Relaxed structures: I23 Bi12GeO20(100) on P3221 SiO2(01-11)

1 cell of Bi12GeO20(100) on 3 of SiO2(01-11), with [010] along [10-1-1]; the film is strained by +2.2% and −4.3% in the plane and +0.8% along its normal. The learned potential PET-MAD placed the film on the substrate, for up to three pairs of terminations. DFT then relaxed up to 6 Å on each side of the interface, with the rest of the substrate held and the rest of the film rigid, and the same atoms of each slab alone.

The interface (48 Bi, 4 Ge, 188 O and 54 Si atoms), relaxed in r2SCAN+rVV10:
294
Lattice="7.311 6.8404 0 -7.311 6.8404 0 0 0 53.76" pbc="T T F"
O -1.329 5.478 6.876
O 3.545 5.478 6.876
O 1.108 12.318 6.876
O -3.066 3.472 7.675
O 1.808 3.472 7.675
O -0.629 10.313 7.675
Si -2.143 4.816 7.99
Si 2.731 4.816 7.99
Si 0.294 11.656 7.99
O -0.113 1.616 8.14
O -2.55 8.456 8.14
O 2.324 8.456 8.14
Si 1.31 2.265 8.56
Si -1.127 9.106 8.56
Si 3.747 9.106 8.56
O -5.008 7.83 8.689
O -0.134 7.83 8.689
O 4.74 7.83 8.689
O -3.228 5.864 8.779
O 1.646 5.864 8.779
Si -3.504 7.403 8.845
Si 1.37 7.403 8.845
Si 6.244 7.403 8.845
O -0.791 12.705 8.779
O -1.294 4.306 9.348
O 3.58 4.306 9.348
O 1.143 11.146 9.348
O 1.1 2.708 10.121
O -1.337 9.549 10.121
O 3.537 9.549 10.121
O -0.722 0.84 10.791
O -3.159 7.68 10.791
O 1.715 7.68 10.791
Si -1.28 4.703 10.879
Si 3.594 4.703 10.879
Si 1.157 11.543 10.879
O -5.162 5.973 11.163
O -0.288 5.973 11.163
O 4.586 5.973 11.163
Si 0.173 2.236 11.313
Si -2.264 9.077 11.313
Si 2.61 9.077 11.313
O -2.695 5.136 11.514
O 2.179 5.136 11.514
O -0.258 11.976 11.514
O -0.857 3.386 11.742
Si -3.714 6.329 11.733
Si 1.16 6.329 11.733
Si 6.034 6.329 11.733
O -3.294 10.226 11.742
O 1.58 10.226 11.742
O 1.107 1.922 12.569
O -1.33 8.762 12.569
O 3.544 8.762 12.569
O -3.767 6.646 13.309
O 1.107 6.646 13.309
O 5.981 6.646 13.309
Si 1.132 2.183 14.164
Si -1.305 9.024 14.164
Si 3.569 9.024 14.164
O -0.762 5.115 14.312
O 4.112 5.115 14.312
O 1.675 11.955 14.312
O -2.782 3.445 14.485
O 2.092 3.444 14.485
O -0.345 10.285 14.485
Si -4.701 6.402 14.6
Si 0.173 6.402 14.6
Si 5.047 6.402 14.6
O -0.345 2.519 14.715
O -2.782 9.36 14.715
O 2.092 9.36 14.715
O -5.636 7.689 14.887
O -0.762 7.689 14.887
O 4.112 7.689 14.887
Si -1.305 3.78 15.035
Si 3.569 3.78 15.035
Si 1.132 10.621 15.035
O -3.767 6.158 15.89
O 1.107 6.158 15.89
O 5.981 6.158 15.89
O -1.33 4.042 16.631
O 3.544 4.042 16.631
O 1.107 10.882 16.631
Si -3.742 6.419 17.486
Si 1.132 6.419 17.486
Si 6.006 6.419 17.486
O 1.675 2.51 17.634
O -0.762 9.351 17.634
O 4.112 9.351 17.634
O -0.345 0.84 17.806
O -2.782 7.68 17.806
O 2.092 7.68 17.806
Si -2.264 3.797 17.921
Si 2.61 3.797 17.921
Si 0.173 10.638 17.921
O -5.219 6.755 18.036
O -0.345 6.755 18.036
O 4.529 6.755 18.036
O -3.199 5.085 18.208
O 1.675 5.085 18.208
O -0.762 11.925 18.208
Si 1.132 1.176 18.357
Si -1.305 8.016 18.357
Si 3.569 8.016 18.357
O -1.33 3.553 19.212
O 3.544 3.553 19.212
O 1.107 10.393 19.212
O 1.107 1.437 19.952
O -1.33 8.277 19.952
O 3.544 8.277 19.952
Si -1.291 3.839 20.803
Si 3.586 3.838 20.805
O -3.269 6.775 20.848
Si 1.122 10.666 20.811
O 1.72 6.754 21.047
O -5.228 5.088 21.109
O -0.325 5.102 21.096
O 4.537 5.11 21.101
O 6.588 6.77 21.06
Si -2.31 8.026 21.203
Si 0.21 1.23 21.29
O 2.099 4.147 21.339
O -2.775 4.187 21.321
Si 2.642 8.063 21.28
O -0.359 11.002 21.342
O -0.737 2.52 21.54
O -3.176 9.348 21.533
O 1.667 9.329 21.522
Si -3.747 5.443 21.634
Si 1.143 5.399 21.7
Si -1.31 12.258 21.725
O -1.404 7.671 22.478
O -6.146 7.912 22.585
O 3.597 7.912 22.566
O -3.708 5.745 23.216
O 1.091 5.553 23.3
O 5.921 5.595 23.311
Si -1.303 8.035 24.038
O 1.647 11.085 24.021
Si 1.218 1.253 24.199
Si 3.633 8.112 24.18
O -0.329 9.311 24.194
Si -4.632 5.415 24.512
O 2.15 2.512 24.624
O 4.635 9.319 24.566
O -0.639 4.109 24.724
O 4.155 4.171 24.662
Si 0.285 5.441 24.687
Si 5.131 5.468 24.727
O -2.732 8.389 24.699
O 2.124 8.532 24.67
O -0.257 1.499 24.801
O -0.734 6.733 24.807
O 4.134 6.744 24.847
Si 1.074 9.807 24.815
O -5.484 6.759 24.867
Si -3.681 9.621 25.244
Si -1.24 2.695 25.289
O -3.783 5.009 25.803
O -1.072 12.173 25.864
O 1.234 5.556 25.98
O 0.898 10.102 26.393
O -1.356 2.745 26.908
O -3.638 9.461 26.861
Bi 1.073 7.466 27.082
Bi -3.313 7.145 27.338
O 3.183 7.908 27.299
Bi 2.93 10.495 27.583
Bi -0.955 4.872 27.667
Bi -0.743 11.482 27.802
O -1.322 7.224 28.014
O 4.192 5.022 28.142
O 6.106 6.697 28.339
O 1.537 12.028 28.443
O -2.924 5.076 28.529
O 1.56 6.287 28.791
Bi 2.938 3.596 28.921
Bi 0.034 1.369 28.956
Bi 3.897 6.974 28.994
O -4.144 7.724 29.231
O -0.238 4.126 29.475
O 2.982 9.578 29.818
O 0.056 9.217 29.864
Bi -4.786 5.909 30.31
O -1.453 1.719 30.388
O -2.863 10.099 30.404
O -6.631 6.894 30.633
Bi 0.619 5.943 30.696
Bi -1.944 8.269 30.795
Ge 1.522 9.358 30.791
O 2.474 5.016 30.866
Bi -2.167 3.628 30.96
O 1.727 7.849 31.736
O 1.484 10.729 31.905
O -0.295 3.939 32.115
O -3.779 7.706 32.084
Bi 4.055 7.136 32.489
Bi -0.829 11.391 32.486
Bi 0.403 1.17 32.576
Bi 2.82 3.677 32.579
O -1.274 9.247 32.684
O 4.5 9.282 32.681
O -3.107 5.013 33.229
O -0.975 6.668 33.231
O 4.385 4.84 33.31
O 6.153 6.847 33.311
O 1.596 5.085 33.802
O -5.684 6.603 33.8
Bi -0.589 4.693 34.023
Bi -3.501 6.988 34.024
Bi 0.182 8.233 34.005
Bi 3.042 10.291 34.004
O 3.337 7.519 34.426
O -0.111 11.006 34.423
O 0.168 2.3 34.806
O -4.253 9.379 34.806
O -2.848 3.246 35.663
Bi 2.622 5.791 35.656
O -1.242 8.441 35.658
Bi 0.601 12.732 35.654
Ge 1.613 2.421 35.825
O -4.827 5.041 35.924
O 0.742 6.646 35.922
Bi 5.306 8.203 35.977
Bi -2.084 10.324 35.973
O 1.506 3.847 36.856
O -5.589 7.836 36.856
O 3.516 7.669 37.163
O -0.295 10.855 37.16
Bi -0.829 4.55 37.583
Bi -3.256 7.136 37.586
Bi 0.403 8.01 37.673
Bi 2.82 10.518 37.676
O -1.274 2.407 37.782
O -2.812 9.282 37.779
O 4.204 5.013 38.327
O 6.336 6.668 38.328
O -2.926 4.84 38.407
O -1.158 6.847 38.408
O 1.627 6.603 38.898
O 1.596 11.925 38.899
Bi 0.182 1.393 39.102
Bi 3.042 3.451 39.101
Bi 3.81 6.988 39.121
Bi -0.588 11.534 39.12
O -0.111 4.166 39.521
O -3.974 7.519 39.523
O 0.168 9.14 39.903
O 3.058 9.379 39.903
O -1.242 1.601 40.755
Bi -4.689 5.791 40.754
Bi 0.601 5.891 40.752
O -2.848 10.087 40.76
Ge 1.613 9.261 40.922
O 2.484 5.041 41.021
O -6.569 6.646 41.019
Bi -2.084 3.484 41.071
Bi -2.005 8.203 41.074
O 1.75 7.815 41.933
O 1.477 10.71 41.931
O -0.321 3.942 42.332
O -3.769 7.744 42.335
Bi 3.893 7.168 42.644
O 4.212 9.237 42.638
O -0.986 9.29 42.639
Bi -0.666 11.36 42.645
Bi 0.463 1.208 42.753
Bi 2.764 3.64 42.758
O -3.039 4.976 43.405
O -1.046 6.707 43.395
O 4.516 4.503 43.62
O 6.022 7.187 43.615
O 1.69 5.113 44.015
O -5.774 6.576 44.016
Bi -0.699 4.721 44.29
Bi -3.399 6.965 44.294
Bi 0.146 8.188 44.318
Bi 3.079 10.333 44.321
O 3.503 7.444 44.71
O -0.271 11.086 44.712
O 0.184 2.22 44.97
O -4.272 9.467 44.97
O -2.444 3.078 45.389
O -1.645 8.606 45.382
Bi 5.51 8 45.584
Bi -2.279 10.526 45.585
O -4.473 5.042 45.923
O 0.385 6.641 45.921
Ge 1.611 2.425 46.028
Bi 2.198 5.751 46.004
Bi -6.284 5.936 46.006
O 1.417 3.918 46.878
O -5.505 7.773 46.878

The strained slab of I23 Bi12GeO20(100) alone (48 Bi, 4 Ge and 80 O atoms), relaxed in r2SCAN+rVV10:
132
Lattice="7.311 6.8404 0 -7.311 6.8404 0 0 0 33.6" pbc="T T F"
Bi 1.059 7.276 6.811
O 3.202 7.83 7.063
O 0.815 9.349 7.066
Bi -2.961 7.231 7.341
Bi -0.985 4.328 7.493
Bi 3.022 10.07 7.573
O -0.949 6.755 7.686
O 3.762 4.962 7.829
O -2.435 9.238 7.94
O -1.868 2.472 8.125
O -2.858 5.046 8.11
Bi -0.495 10.731 8.173
O 6.088 6.326 8.374
O 1.563 11.629 8.558
O 1.535 6.691 8.752
Bi 3.899 6.798 8.792
Bi -0.133 1.117 8.885
Bi 3.122 3.32 8.88
O -3.976 7.456 9.174
O -0.083 4.165 9.34
O 2.943 9.417 9.628
O -0.053 9.506 9.908
Bi -4.757 5.715 10.283
Bi 0.609 5.924 10.515
O -2.886 10.134 10.577
O -1.229 1.522 10.666
O -6.526 6.735 10.674
Ge 1.528 9.369 10.703
Bi -2.033 3.458 10.812
O 2.458 5.025 10.761
Bi -2.028 8.224 10.848
O 1.62 7.899 11.645
O 1.597 10.733 11.802
O -0.31 3.951 12.04
O -3.772 7.727 12.028
Bi 4.053 7.144 12.42
Bi -0.832 11.398 12.417
Bi 0.401 1.177 12.507
Bi 2.817 3.684 12.51
O -1.277 9.255 12.615
O 4.497 9.289 12.612
O 4.382 4.847 13.241
O -3.11 5.02 13.16
O -0.978 6.675 13.162
O 6.15 6.854 13.242
O 1.593 5.092 13.733
O -5.687 6.611 13.732
Bi 0.18 8.241 13.936
Bi 3.039 10.299 13.935
Bi -0.591 4.701 13.954
Bi -3.504 6.995 13.955
O 3.334 7.527 14.357
O -0.114 11.014 14.355
O 0.166 2.308 14.737
O -4.256 9.387 14.737
O -2.85 3.254 15.594
Bi 2.619 5.798 15.588
O -1.245 8.448 15.589
Bi 0.599 12.739 15.585
Ge 1.61 2.428 15.756
O -4.83 5.049 15.855
O 0.739 6.653 15.853
Bi 5.303 8.21 15.908
Bi -2.087 10.332 15.904
O 1.503 3.854 16.787
O -5.592 7.843 16.787
O 3.513 7.677 17.094
O -0.298 10.862 17.091
Bi -0.832 4.558 17.514
Bi -3.259 7.144 17.517
Bi 0.4 8.017 17.605
Bi 2.817 10.525 17.607
O -1.277 2.414 17.713
O -2.814 9.289 17.71
O -2.929 4.847 18.338
O 4.201 5.02 18.258
O 6.333 6.675 18.259
O -1.161 6.854 18.339
O 1.624 6.611 18.829
O 1.593 11.933 18.83
Bi 0.18 1.401 19.033
Bi 3.039 3.458 19.032
Bi 3.807 6.995 19.052
Bi -0.591 11.541 19.051
O -0.114 4.173 19.452
O -3.977 7.527 19.454
O 0.165 9.148 19.834
O 3.055 9.387 19.834
O -1.245 1.608 20.686
Bi -4.692 5.798 20.685
Bi 0.599 5.899 20.683
O -2.85 10.094 20.691
Ge 1.61 9.268 20.854
Bi -2.087 3.491 21.002
O 2.481 5.049 20.952
O -6.572 6.653 20.95
Bi -2.008 8.21 21.005
O 1.748 7.822 21.864
O 1.474 10.718 21.862
O -0.324 3.95 22.263
O -3.771 7.752 22.267
Bi 3.89 7.175 22.575
O 4.209 9.245 22.569
O -0.989 9.298 22.57
Bi -0.668 11.367 22.576
Bi 0.46 1.215 22.684
Bi 2.761 3.647 22.689
O -3.042 4.983 23.336
O -1.048 6.715 23.326
O 6.019 7.194 23.546
O 4.513 4.511 23.551
O 1.687 5.12 23.946
O -5.777 6.584 23.947
Bi -0.701 4.729 24.221
Bi -3.402 6.972 24.225
Bi 0.143 8.195 24.249
Bi 3.076 10.34 24.252
O 3.5 7.451 24.641
O -0.274 11.093 24.643
O 0.181 2.228 24.901
O -4.274 9.475 24.901
O -2.446 3.085 25.32
O -1.648 8.613 25.313
Bi 5.507 8.007 25.515
Bi -2.282 10.533 25.516
O -4.476 5.049 25.854
Bi 2.195 5.758 25.935
Bi -6.287 5.943 25.938
O 0.382 6.649 25.852
Ge 1.608 2.432 25.959
O 1.414 3.925 26.809
O -5.508 7.78 26.809

The interface (48 Bi, 4 Ge, 188 O and 54 Si atoms), relaxed in r2SCAN+rVV10:
294
Lattice="7.311 6.8404 0 -7.311 6.8404 0 0 0 53.76" pbc="T T F"
O -1.329 5.478 6.955
O 3.545 5.478 6.955
O 1.108 12.318 6.955
O -3.066 3.472 7.754
O 1.808 3.472 7.754
O -0.629 10.313 7.754
Si -2.143 4.816 8.069
Si 2.731 4.816 8.069
Si 0.294 11.656 8.069
O -0.113 1.616 8.219
O -2.55 8.456 8.219
O 2.324 8.456 8.219
Si 1.31 2.265 8.639
Si -1.127 9.106 8.639
Si 3.747 9.106 8.639
O -5.008 7.83 8.767
O -0.134 7.83 8.767
O 4.74 7.83 8.767
O -3.228 5.864 8.858
O 1.646 5.864 8.858
Si -3.504 7.403 8.924
Si 1.37 7.403 8.924
Si 6.244 7.403 8.924
O -0.791 12.705 8.858
O -1.294 4.306 9.427
O 3.58 4.306 9.427
O 1.143 11.146 9.427
O 1.1 2.708 10.2
O -1.337 9.549 10.2
O 3.537 9.549 10.2
O -0.722 0.84 10.87
O -3.159 7.68 10.87
O 1.715 7.68 10.87
Si -1.28 4.703 10.958
Si 3.594 4.703 10.958
Si 1.157 11.543 10.958
O -5.162 5.973 11.242
O -0.288 5.973 11.242
O 4.586 5.973 11.242
Si 0.173 2.236 11.392
Si -2.264 9.077 11.392
Si 2.61 9.077 11.392
O -2.695 5.136 11.593
O 2.179 5.136 11.593
O -0.258 11.976 11.593
O -0.857 3.386 11.821
Si -3.714 6.329 11.812
Si 1.16 6.329 11.812
Si 6.034 6.329 11.812
O -3.294 10.226 11.821
O 1.58 10.226 11.821
O 1.107 1.922 12.647
O -1.33 8.762 12.647
O 3.544 8.762 12.647
O -3.767 6.646 13.388
O 1.107 6.646 13.388
O 5.981 6.646 13.388
Si 1.132 2.183 14.243
Si -1.305 9.024 14.243
Si 3.569 9.024 14.243
O -0.762 5.115 14.391
O 4.112 5.115 14.391
O 1.675 11.955 14.391
O -2.782 3.445 14.563
O 2.092 3.444 14.563
O -0.345 10.285 14.563
Si -4.701 6.402 14.678
Si 0.173 6.402 14.678
Si 5.047 6.402 14.678
O -0.345 2.519 14.793
O -2.782 9.36 14.793
O 2.092 9.36 14.793
O -5.636 7.689 14.966
O -0.762 7.689 14.966
O 4.112 7.689 14.966
Si -1.305 3.78 15.114
Si 3.569 3.78 15.114
Si 1.132 10.621 15.114
O -3.767 6.158 15.969
O 1.107 6.158 15.969
O 5.981 6.158 15.969
O -1.33 4.042 16.709
O 3.544 4.042 16.709
O 1.107 10.882 16.709
Si -3.742 6.419 17.564
Si 1.132 6.419 17.564
Si 6.006 6.419 17.564
O 1.675 2.51 17.713
O -0.762 9.351 17.713
O 4.112 9.351 17.713
O -0.345 0.84 17.885
O -2.782 7.68 17.885
O 2.092 7.68 17.885
Si -2.264 3.797 18
Si 2.61 3.797 18
Si 0.173 10.638 18
O -5.219 6.755 18.115
O -0.345 6.755 18.115
O 4.529 6.755 18.115
O -3.199 5.085 18.287
O 1.675 5.085 18.287
O -0.762 11.925 18.287
Si 1.132 1.176 18.435
Si -1.305 8.016 18.435
Si 3.569 8.016 18.435
O -1.33 3.553 19.29
O 3.544 3.553 19.29
O 1.107 10.393 19.29
O 1.107 1.437 20.031
O -1.33 8.277 20.031
O 3.544 8.277 20.031
Si -1.29 3.819 20.897
Si 3.567 3.811 20.896
Si 1.149 10.674 20.882
O 6.512 6.748 21.039
O -5.192 5.096 21.136
O -3.135 6.738 21.074
O 1.688 6.751 21.119
O -0.329 5.076 21.241
O 4.537 5.065 21.211
Si 0.168 1.174 21.316
Si -2.228 8.045 21.348
Si 2.621 8.052 21.339
O -2.773 4.143 21.437
O -0.323 11.007 21.443
O 2.096 4.156 21.455
O -0.737 2.48 21.609
O -3.206 9.309 21.602
O 1.695 9.347 21.61
Si -3.736 5.408 21.761
Si 1.139 5.408 21.837
Si -1.304 12.245 21.778
O -6.192 7.688 22.572
O -1.227 7.895 22.6
O 3.588 7.857 22.612
O -3.84 5.652 23.334
O 1.115 5.637 23.44
O 5.984 5.63 23.387
Si 1.107 1.16 24.156
O 3.942 4.178 24.152
Si -1.25 8.147 24.207
Si 3.546 8.09 24.21
O 1.993 2.492 24.425
O -0.801 4.141 24.356
O -0.394 1.497 24.632
Si 4.959 5.368 24.607
O -2.8 8.453 24.591
O 4.501 9.318 24.63
O -0.283 9.381 24.598
Si 0.134 5.423 24.723
O 1.755 11.029 24.671
Si -4.589 5.486 24.759
O 2.071 8.384 24.765
O 4.065 6.716 24.893
O -0.793 6.756 24.898
Si -3.819 9.664 24.907
O -5.574 6.774 24.98
Si -1.294 2.778 25.088
Si 1.175 9.659 25.286
O -3.466 5.408 25.879
O 0.868 5.218 26.148
O -1.783 11.861 26.067
O -3.927 9.86 26.531
O -1.166 2.948 26.69
O 1.234 9.686 26.901
O -1.394 8.56 27.062
Bi 4.164 5.812 27.518
Bi -2.347 6.121 27.483
Bi 0.621 3.616 27.622
Ge -2.716 9.389 27.765
Bi 0.647 8.012 28.08
O 5.79 6.723 28.283
O -3.986 5.511 28.55
O -2.641 10.878 28.703
O -0.841 4.518 28.84
O -3.327 8.111 28.793
O 2.58 7.979 29.198
Bi -5.322 7.251 29.584
O -0.035 9.306 29.633
Bi -0.252 11.545 29.607
Bi -3.964 3.772 29.777
O 1.307 2.548 29.904
Bi 5.782 8.134 29.886
O 1.945 5.186 30.188
O -0.276 6.838 30.356
O 1.721 11.618 30.607
O 7.217 6.863 30.693
Bi -0.47 4.801 30.91
Bi 2.921 3.512 31
O -2.688 4.984 31.039
O 4.485 6.812 30.962
Bi 2.332 7.143 31.086
Bi -1.374 8.407 31.193
O -4.458 7.571 31.465
O -1.077 11.059 31.492
O 3.098 9.443 31.931
O -1.278 2.384 32.011
O 1.694 3.346 32.774
Bi -3.775 5.891 32.768
Bi 5.556 5.991 32.766
O 0.088 8.54 32.769
Ge 4.544 9.361 32.937
O 3.674 5.141 33.035
O -1.895 6.745 33.033
Bi 0.852 1.462 33.088
Bi 0.931 10.424 33.084
O -2.66 3.946 33.968
O 4.435 7.935 33.967
O -4.669 7.769 34.274
O -0.859 10.954 34.272
Bi -0.324 4.65 34.695
Bi 2.102 7.236 34.697
Bi 3.337 3.777 34.788
Bi -1.557 8.11 34.785
O 0.12 2.506 34.893
O 1.658 9.381 34.89
O -5.358 5.112 35.438
O 7.132 6.768 35.44
O 1.773 4.939 35.519
O 0.005 6.947 35.519
O 4.562 5.184 36.011
O -2.78 6.703 36.009
Bi -1.336 1.493 36.213
Bi -4.963 7.087 36.233
Bi 3.116 10.391 36.212
Bi -0.565 11.633 36.231
O -1.042 4.265 36.632
O 2.821 7.619 36.635
O -1.322 9.24 37.015
O -4.212 9.479 37.015
O 0.089 1.7 37.867
Bi 3.536 5.891 37.865
Bi -1.755 5.991 37.863
O 1.694 10.186 37.871
Ge -2.767 9.361 38.034
O -3.637 5.141 38.132
O 5.416 6.745 38.131
Bi 0.931 3.583 38.182
Bi 0.852 8.302 38.185
O -2.876 7.935 39.065
O -2.66 10.787 39.065
O -0.859 4.114 39.369
O 2.642 7.769 39.371
Bi -5.209 7.236 39.795
Bi -0.324 11.49 39.792
Bi -3.974 3.777 39.885
Bi 5.754 8.11 39.882
O 1.658 2.541 39.987
O 0.12 9.347 39.99
O 1.953 5.112 40.535
O -0.179 6.768 40.537
O 0.005 0.106 40.617
O 1.773 11.78 40.616
O -2.749 5.184 41.108
O 4.531 6.703 41.106
Bi 3.116 3.551 41.31
Bi -0.565 4.793 41.329
Bi 2.348 7.088 41.33
Bi -1.336 8.333 41.311
O -4.444 7.635 41.691
O -1.089 11.095 41.69
O -1.349 2.514 42.167
O 3.131 9.375 42.169
O 1.658 3.377 42.921
Bi 5.598 5.92 42.936
Bi -3.816 5.968 42.937
O 0.129 8.508 42.916
Bi 0.789 1.526 43.23
Ge 4.548 9.37 43.198
Bi 0.994 10.358 43.228
O 3.679 5.106 43.255
O -1.898 6.781 43.26
O -2.892 3.913 44.298
O 4.675 7.996 44.309
O -4.71 7.822 44.37
O -0.817 10.898 44.372
O -0.008 2.396 45.022
O 1.801 9.495 45.02
Bi 3.404 3.963 45.059
Bi -1.617 7.928 45.06
Bi -0.377 4.538 45.261
Bi 2.171 7.353 45.266
O -0.106 13.55 45.707
O -5.44 5.175 45.776
O 1.727 4.851 45.861
O 0.061 7.038 45.859
O 4.679 5.352 46.046
O -2.903 6.554 46.063
Bi -3.927 3.68 46.31
Bi -4.962 7.125 46.301
Bi 5.718 8.208 46.31
Bi -0.567 11.618 46.297
O -1.5 3.607 46.788
O 3.286 8.277 46.798

The strained slab of I23 Bi12GeO20(100) alone (48 Bi, 4 Ge and 80 O atoms), relaxed in r2SCAN+rVV10:
132
Lattice="7.311 6.8404 0 -7.311 6.8404 0 0 0 33.6" pbc="T T F"
O -4.29 9.364 6.952
O -1.239 9.361 6.952
Bi 1.06 3.195 7.746
Bi 0.724 8.692 7.744
O 0.141 1.399 7.797
Ge -2.764 9.364 7.779
O 1.643 10.488 7.794
Bi 3.403 5.764 8.114
Bi -1.622 6.126 8.114
O -3.523 5.423 8.218
O 5.304 6.466 8.217
O -2.71 7.964 8.884
O -2.819 10.765 8.883
O -0.863 4.174 8.988
O 2.645 7.714 8.99
Bi -5.228 7.167 9.439
Bi 5.862 8.134 9.377
Bi 3.231 10.595 9.376
Bi -0.304 11.561 9.437
O 1.655 2.622 9.711
O 0.127 9.267 9.708
O 2.374 5.23 10.012
O -0.591 6.66 10.011
O -0.001 0.082 10.325
O 1.782 11.806 10.325
Bi 3.164 3.506 11.02
Bi -0.656 4.66 11.038
O -2.741 4.98 10.958
O 4.525 6.91 10.959
Bi 2.44 7.228 11.042
Bi -1.379 8.385 11.02
O -4.488 7.612 11.398
O -1.046 11.116 11.395
O -1.272 2.51 11.853
O 3.056 9.379 11.853
O 1.697 3.349 12.649
Bi -3.772 5.894 12.643
Bi 5.559 5.994 12.64
O 0.092 8.543 12.644
Ge 4.547 9.364 12.811
O 3.677 5.144 12.91
O -1.892 6.748 12.908
Bi 0.855 1.465 12.963
Bi 0.934 10.427 12.959
O -2.656 3.949 13.843
O 4.438 7.938 13.842
O -4.666 7.772 14.149
O -0.856 10.957 14.147
Bi -0.321 4.653 14.57
Bi 2.105 7.239 14.572
Bi 3.34 3.78 14.663
Bi -1.554 8.113 14.66
O 0.123 2.509 14.768
O 1.661 9.384 14.765
O -5.355 5.115 15.313
O 7.135 6.771 15.315
O 1.776 4.942 15.394
O 0.008 6.95 15.394
O 4.565 5.188 15.886
O -2.777 6.706 15.884
Bi -1.333 1.496 16.088
Bi -4.96 7.09 16.108
Bi 3.119 10.394 16.087
Bi -0.562 11.636 16.106
O -1.039 4.268 16.507
O 2.824 7.622 16.509
O -1.319 9.243 16.89
O -4.209 9.482 16.89
O 0.092 1.703 17.742
Bi 3.539 5.894 17.74
Bi -1.752 5.994 17.738
O 1.697 10.189 17.746
Ge -2.764 9.364 17.909
O -3.634 5.144 18.007
O 5.419 6.748 18.006
Bi 0.934 3.586 18.057
Bi 0.855 8.305 18.06
O -2.873 7.938 18.94
O -2.656 10.79 18.94
O -0.856 4.117 19.244
O 2.645 7.772 19.246
Bi -5.206 7.239 19.67
Bi -0.321 11.493 19.667
Bi -3.971 3.78 19.76
Bi 5.757 8.113 19.757
O 1.661 2.544 19.862
O 0.123 9.35 19.865
O 1.956 5.115 20.41
O -0.176 6.771 20.412
O 0.008 0.109 20.492
O 1.776 11.783 20.491
O -2.746 5.188 20.983
O 4.534 6.706 20.981
Bi 3.119 3.554 21.185
Bi -0.562 4.796 21.204
Bi 2.351 7.09 21.205
Bi -1.333 8.336 21.186
O -4.441 7.638 21.566
O -1.086 11.098 21.565
O -1.346 2.517 22.042
O 3.134 9.378 22.044
O 1.661 3.38 22.796
Bi 5.601 5.923 22.811
Bi -3.813 5.971 22.812
O 0.133 8.511 22.791
Bi 0.792 1.529 23.105
O 3.683 5.109 23.13
O -1.895 6.784 23.135
Ge 4.551 9.373 23.073
Bi 0.998 10.361 23.103
O -2.889 3.916 24.173
O -4.707 7.825 24.245
O 4.678 7.999 24.184
O -0.814 10.901 24.247
O -0.005 2.399 24.897
Bi 3.407 3.966 24.934
Bi -1.614 7.931 24.935
O 1.804 9.498 24.894
Bi -0.374 4.542 25.136
Bi 2.174 7.356 25.141
O -0.103 13.553 25.582
O 1.73 4.854 25.736
O -5.437 5.178 25.65
O 0.064 7.041 25.734
O 4.682 5.355 25.921
O -2.9 6.557 25.938
Bi -3.923 3.683 26.185
Bi -4.959 7.128 26.176
Bi 5.721 8.211 26.184
Bi -0.564 11.621 26.172
O -1.497 3.61 26.663
O 3.289 8.28 26.673
